Relaxed structures from a DFT study of C in place of N at the 180° domain wall on (10-10) in wurtzite AlN

They can include metastable forms and reference structures, such as a clean host or a free molecule. Learned potentials proposed many of the starting structures, and made any amorphous part.

The defect with the wall at one place (Al108CN107, charge -1), relaxed in r2SCAN+rVV10:
216
Lattice="9.8285 0 0 0 9.4973 0 -0.001 1.5844 24.7418" pbc="T T T"
N 2.674 2.287 0.955
Al 4.602 2.287 0.962
N 7.588 2.287 0.955
Al 9.516 2.287 0.963
N 2.674 5.453 0.955
Al 4.602 5.453 0.963
N 7.588 5.453 0.955
Al 9.516 5.454 0.963
N 2.674 8.619 0.954
Al 4.602 8.619 0.962
N 7.588 8.619 0.954
Al 9.516 8.62 0.962
Al 2.128 0.705 1.843
Al 7.042 0.705 1.843
Al 2.128 3.87 1.843
Al 7.041 3.87 1.842
Al 2.128 7.037 1.843
Al 7.042 7.037 1.842
N 0.232 0.704 1.851
N 5.146 0.704 1.851
N 0.232 3.87 1.85
N 5.146 3.87 1.851
N 0.232 7.037 1.85
N 5.146 7.037 1.851
N 2.682 0.705 3.674
Al 4.582 0.705 3.684
N 7.596 0.705 3.672
Al 9.496 0.705 3.683
N 2.681 3.87 3.673
Al 4.582 3.87 3.683
N 7.595 3.87 3.671
Al 9.496 3.87 3.682
N 2.681 7.037 3.673
Al 4.582 7.037 3.683
N 7.595 7.037 3.671
Al 9.496 7.037 3.682
N 0.224 2.287 4.585
Al 2.127 2.287 4.592
N 5.138 2.288 4.586
Al 7.042 2.287 4.59
N 0.224 5.454 4.579
Al 2.128 5.454 4.589
N 5.137 5.453 4.584
Al 7.041 5.454 4.586
N 0.224 8.62 4.585
Al 2.127 8.62 4.592
N 5.138 8.619 4.586
Al 7.042 8.62 4.59
N 2.68 2.287 6.413
Al 4.582 2.287 6.422
N 7.594 2.288 6.41
Al 9.497 2.287 6.422
N 2.68 5.454 6.41
Al 4.581 5.454 6.42
N 7.593 5.454 6.404
Al 9.496 5.454 6.412
N 2.68 8.62 6.413
Al 4.582 8.62 6.423
N 7.594 8.619 6.41
Al 9.497 8.62 6.422
N 0.221 0.705 7.325
Al 2.122 0.705 7.338
N 5.138 0.705 7.324
Al 7.042 0.705 7.336
N 0.223 3.875 7.313
Al 2.125 3.871 7.333
N 5.136 3.872 7.323
Al 7.038 3.873 7.327
N 0.223 7.032 7.313
Al 2.125 7.036 7.334
N 5.136 7.035 7.323
Al 7.038 7.035 7.327
N 7.592 3.877 9.139
N 7.592 7.031 9.139
N 2.677 0.705 9.154
Al 4.579 0.705 9.164
N 7.596 0.705 9.153
Al 9.503 0.705 9.177
N 2.681 3.874 9.15
Al 4.581 3.87 9.165
Al 9.497 3.874 9.151
N 2.681 7.034 9.15
Al 4.581 7.037 9.165
Al 9.497 7.033 9.151
N 0.226 2.309 10.042
N 0.226 8.599 10.041
Al 2.124 2.289 10.081
N 5.133 2.288 10.059
Al 7.031 2.295 10.063
N 0.22 5.454 10.059
Al 2.121 5.454 10.069
N 5.138 5.454 10.069
Al 7.038 5.454 10.066
Al 2.124 8.618 10.081
N 5.133 8.619 10.059
Al 7.031 8.613 10.062
N 2.712 2.288 11.895
Al 4.608 2.271 11.92
N 7.572 2.337 11.864
Al 9.481 2.31 11.9
N 2.688 5.454 11.89
Al 4.577 5.454 11.912
N 7.597 5.454 11.889
Al 9.496 5.454 11.906
N 2.712 8.62 11.895
Al 4.608 8.637 11.92
N 7.572 8.571 11.864
Al 9.481 8.598 11.9
N 0.219 3.898 12.791
Al 2.143 3.863 12.782
N 5.123 3.878 12.803
Al 7.047 3.879 12.781
N 0.219 7.01 12.791
Al 2.143 7.045 12.782
N 5.123 7.03 12.803
Al 7.047 7.029 12.781
C 0.095 10.202 12.82
Al 2.06 10.203 12.785
N 5.204 10.202 12.79
Al 7.225 10.203 12.803
Al 0.317 3.863 14.696
N 2.248 3.869 14.697
Al 5.232 3.87 14.703
N 7.162 3.872 14.698
Al 0.317 7.046 14.696
N 2.248 7.039 14.697
Al 5.232 7.038 14.703
N 7.162 7.037 14.698
Al 0.305 10.203 14.722
N 2.263 10.203 14.723
Al 5.253 10.203 14.681
N 7.165 10.203 14.733
Al 2.797 2.282 15.58
N 4.696 2.29 15.599
Al 7.717 2.29 15.591
N 9.606 2.307 15.64
Al 2.788 5.454 15.575
N 4.688 5.454 15.602
Al 7.713 5.454 15.577
N 9.607 5.454 15.599
Al 2.797 8.626 15.58
N 4.696 8.618 15.599
Al 7.717 8.619 15.591
N 9.606 8.601 15.64
Al 0.343 2.295 17.436
N 2.244 2.292 17.433
Al 5.252 2.288 17.419
N 7.151 2.292 17.435
Al 0.337 5.455 17.421
N 2.239 5.454 17.424
Al 5.253 5.454 17.421
N 7.154 5.454 17.424
Al 0.343 8.614 17.436
N 2.244 8.617 17.433
Al 5.252 8.621 17.419
N 7.151 8.617 17.435
Al 2.794 3.873 18.329
N 4.697 3.873 18.34
Al 7.708 3.873 18.331
Al 2.794 7.036 18.329
N 4.697 7.036 18.34
Al 7.708 7.036 18.331
Al 2.794 10.203 18.329
N 4.697 10.203 18.34
Al 7.708 10.203 18.33
N 9.612 10.203 18.349
N 9.611 3.877 18.352
N 9.611 7.031 18.352
Al 0.336 3.874 20.167
N 2.24 3.873 20.169
Al 5.25 3.872 20.161
N 7.152 3.873 20.169
Al 0.336 7.035 20.167
N 2.24 7.036 20.169
Al 5.25 7.037 20.161
N 7.152 7.036 20.169
Al 0.336 10.203 20.166
N 2.24 10.203 20.169
Al 5.25 10.203 20.16
N 7.153 10.203 20.169
Al 2.795 2.289 21.068
N 4.696 2.289 21.079
Al 7.709 2.289 21.068
N 9.61 2.29 21.083
Al 2.796 5.455 21.07
N 4.696 5.455 21.081
Al 7.709 5.455 21.071
N 9.61 5.455 21.087
Al 2.795 8.62 21.068
N 4.696 8.62 21.079
Al 7.709 8.62 21.069
N 9.61 8.619 21.083
Al 0.336 2.289 22.911
N 2.232 2.289 22.903
Al 5.25 2.289 22.909
N 7.146 2.289 22.902
Al 0.336 5.455 22.913
N 2.232 5.455 22.904
Al 5.25 5.455 22.91
N 7.146 5.455 22.904
Al 0.336 8.62 22.911
N 2.232 8.62 22.903
Al 5.25 8.621 22.909
N 7.146 8.62 22.903
Al 2.776 3.872 23.79
N 4.704 3.872 23.799
Al 7.689 3.872 23.79
N 9.618 3.871 23.8
Al 2.775 7.038 23.79
N 4.704 7.038 23.799
Al 7.689 7.038 23.79
N 9.618 7.038 23.801
Al 2.775 10.203 23.789
N 4.704 10.203 23.798
Al 7.689 10.204 23.789
N 9.618 10.203 23.799

The defect with the wall at one place (Al108CN107, charge -1), relaxed in r2SCAN+rVV10:
216
Lattice="9.8285 0 0 0 9.4973 0 -0.001 1.5844 24.7418" pbc="T T T"
N 2.673 2.287 0.955
Al 4.601 2.287 0.963
N 7.587 2.287 0.955
Al 9.516 2.287 0.963
N 2.674 5.453 0.956
Al 4.601 5.454 0.963
N 7.587 5.454 0.956
Al 9.516 5.454 0.963
N 2.674 8.619 0.955
Al 4.601 8.62 0.962
N 7.588 8.62 0.955
Al 9.516 8.62 0.962
Al 2.128 0.705 1.844
Al 7.042 0.705 1.843
Al 2.128 3.87 1.843
Al 7.042 3.87 1.843
Al 2.128 7.037 1.843
Al 7.042 7.037 1.843
N 0.232 0.705 1.851
N 5.146 0.705 1.851
N 0.232 3.87 1.85
N 5.146 3.87 1.851
N 0.232 7.037 1.85
N 5.146 7.037 1.851
N 2.683 0.705 3.674
Al 4.583 0.705 3.684
N 7.597 0.705 3.673
Al 9.498 0.705 3.684
N 2.683 3.87 3.673
Al 4.583 3.87 3.683
N 7.597 3.87 3.672
Al 9.498 3.87 3.682
N 2.683 7.037 3.673
Al 4.583 7.037 3.683
N 7.597 7.037 3.672
Al 9.498 7.038 3.682
N 0.226 2.287 4.585
Al 2.129 2.287 4.592
N 5.14 2.288 4.586
Al 7.044 2.287 4.591
N 0.226 5.454 4.579
Al 2.129 5.454 4.59
N 5.14 5.454 4.584
Al 7.043 5.454 4.587
N 0.226 8.62 4.585
Al 2.129 8.62 4.592
N 5.14 8.619 4.586
Al 7.044 8.62 4.591
N 2.683 2.287 6.413
Al 4.585 2.287 6.422
N 7.597 2.288 6.411
Al 9.501 2.287 6.422
N 2.684 5.454 6.41
Al 4.585 5.454 6.42
N 7.596 5.454 6.405
Al 9.5 5.454 6.413
N 2.683 8.62 6.413
Al 4.585 8.62 6.423
N 7.597 8.619 6.411
Al 9.501 8.62 6.422
N 0.225 0.705 7.324
Al 2.127 0.705 7.339
N 5.142 0.705 7.325
Al 7.046 0.705 7.337
N 0.227 3.875 7.313
Al 2.129 3.871 7.334
N 5.14 3.872 7.323
Al 7.043 3.873 7.329
N 0.227 7.032 7.314
Al 2.129 7.036 7.334
N 5.14 7.035 7.323
Al 7.043 7.035 7.329
N 2.686 3.874 9.15
N 7.597 3.877 9.142
N 2.686 7.034 9.15
N 7.597 7.03 9.142
N 2.682 0.705 9.155
Al 4.584 0.705 9.163
N 7.602 0.705 9.153
Al 9.509 0.705 9.175
Al 4.585 3.87 9.163
Al 9.501 3.875 9.151
Al 4.585 7.037 9.163
Al 9.501 7.033 9.151
N 0.229 2.309 10.041
N 0.229 8.598 10.042
Al 2.129 2.29 10.086
N 5.144 2.288 10.057
Al 7.043 2.294 10.067
N 0.226 5.454 10.059
Al 2.129 5.454 10.074
N 5.142 5.454 10.069
Al 7.045 5.454 10.072
Al 2.129 8.618 10.086
N 5.144 8.619 10.057
Al 7.043 8.614 10.067
N 2.724 2.299 11.892
Al 4.616 2.282 11.909
N 7.569 2.323 11.876
Al 9.493 2.292 11.9
N 2.687 5.454 11.895
Al 4.585 5.454 11.907
N 7.596 5.454 11.892
Al 9.503 5.454 11.901
N 2.724 8.609 11.892
Al 4.616 8.626 11.909
N 7.569 8.585 11.876
Al 9.493 8.615 11.9
N 0.228 3.895 12.809
Al 2.126 3.862 12.801
N 5.142 3.88 12.824
Al 7.039 3.876 12.806
N 0.228 7.012 12.809
Al 2.126 7.046 12.8
N 5.142 7.028 12.824
Al 7.039 7.031 12.806
C 0.181 10.202 12.818
Al 2.099 10.203 12.809
N 5.189 10.203 12.819
Al 7.13 10.203 12.81
N 2.684 3.87 14.643
N 7.605 3.871 14.641
Al 9.506 3.862 14.641
N 2.684 7.038 14.643
N 7.606 7.037 14.641
Al 9.506 7.046 14.641
Al 4.612 10.203 14.645
Al 4.58 3.871 14.651
Al 4.58 7.037 14.651
N 2.725 10.203 14.659
N 7.574 10.202 14.686
Al 9.489 10.202 14.657
Al 2.137 2.278 15.525
Al 7.058 2.292 15.537
N 0.21 5.454 15.544
Al 2.135 5.454 15.523
N 5.132 5.454 15.545
Al 7.064 5.454 15.525
Al 2.137 8.63 15.525
Al 7.058 8.616 15.537
N 0.21 2.3 15.578
N 5.133 2.299 15.55
N 0.21 8.608 15.578
N 5.133 8.609 15.55
Al 5.228 2.291 17.445
Al 0.313 5.454 17.441
N 2.243 5.454 17.443
Al 5.232 5.454 17.442
N 7.16 5.454 17.445
Al 5.228 8.618 17.445
Al 0.32 2.293 17.454
N 2.249 2.289 17.452
N 7.155 2.292 17.455
Al 0.32 8.616 17.455
N 2.249 8.62 17.452
N 7.155 8.617 17.455
Al 2.79 3.873 18.322
N 4.686 3.875 18.346
Al 7.706 3.872 18.327
Al 2.79 7.036 18.322
N 4.686 7.034 18.346
Al 7.706 7.036 18.327
Al 2.793 10.203 18.324
N 4.688 10.203 18.345
Al 7.706 10.203 18.324
N 9.601 3.876 18.353
N 9.601 7.032 18.353
N 9.601 10.203 18.352
Al 0.334 3.874 20.171
N 2.235 3.873 20.168
Al 5.247 3.873 20.167
N 7.148 3.873 20.17
Al 0.334 7.035 20.171
N 2.235 7.036 20.168
Al 5.247 7.037 20.167
N 7.148 7.036 20.17
Al 0.334 10.203 20.17
N 2.235 10.203 20.169
Al 5.248 10.203 20.166
N 7.149 10.203 20.169
Al 2.791 2.289 21.067
N 4.692 2.289 21.081
Al 7.705 2.289 21.068
N 9.606 2.289 21.083
Al 2.791 5.455 21.069
N 4.692 5.455 21.083
Al 7.705 5.455 21.07
N 9.606 5.455 21.086
Al 2.791 8.62 21.067
N 4.692 8.62 21.081
Al 7.705 8.62 21.068
N 9.606 8.62 21.083
Al 0.334 2.289 22.911
N 2.229 2.289 22.903
Al 5.248 2.289 22.91
N 7.143 2.289 22.903
Al 0.334 5.455 22.913
N 2.229 5.455 22.904
Al 5.248 5.455 22.911
N 7.143 5.455 22.905
Al 0.333 8.62 22.912
N 2.229 8.62 22.903
Al 5.247 8.62 22.91
N 7.143 8.62 22.903
Al 2.774 3.872 23.79
N 4.702 3.872 23.799
Al 7.688 3.872 23.79
N 9.616 3.871 23.8
Al 2.773 7.038 23.791
N 4.702 7.038 23.799
Al 7.688 7.038 23.791
N 9.616 7.038 23.801
Al 2.773 10.204 23.79
N 4.702 10.204 23.799
Al 7.687 10.204 23.79
N 9.616 10.204 23.799
